Relaxed crystal structures

Mn3Ni5 (P4/mmm), relaxed in r2SCAN:
{"group": "P4/mmm", "cell": {"a": 3.598, "c": 7.097}, "sites": [["Mn", "1a", 0, 0, 0], ["Ni", "1c", 0.5, 0.5, 0], ["Ni", "4i", 0, 0.5, 0.2467], ["Mn", "1b", 0, 0, 0.5], ["Mn", "1d", 0.5, 0.5, 0.5]]}
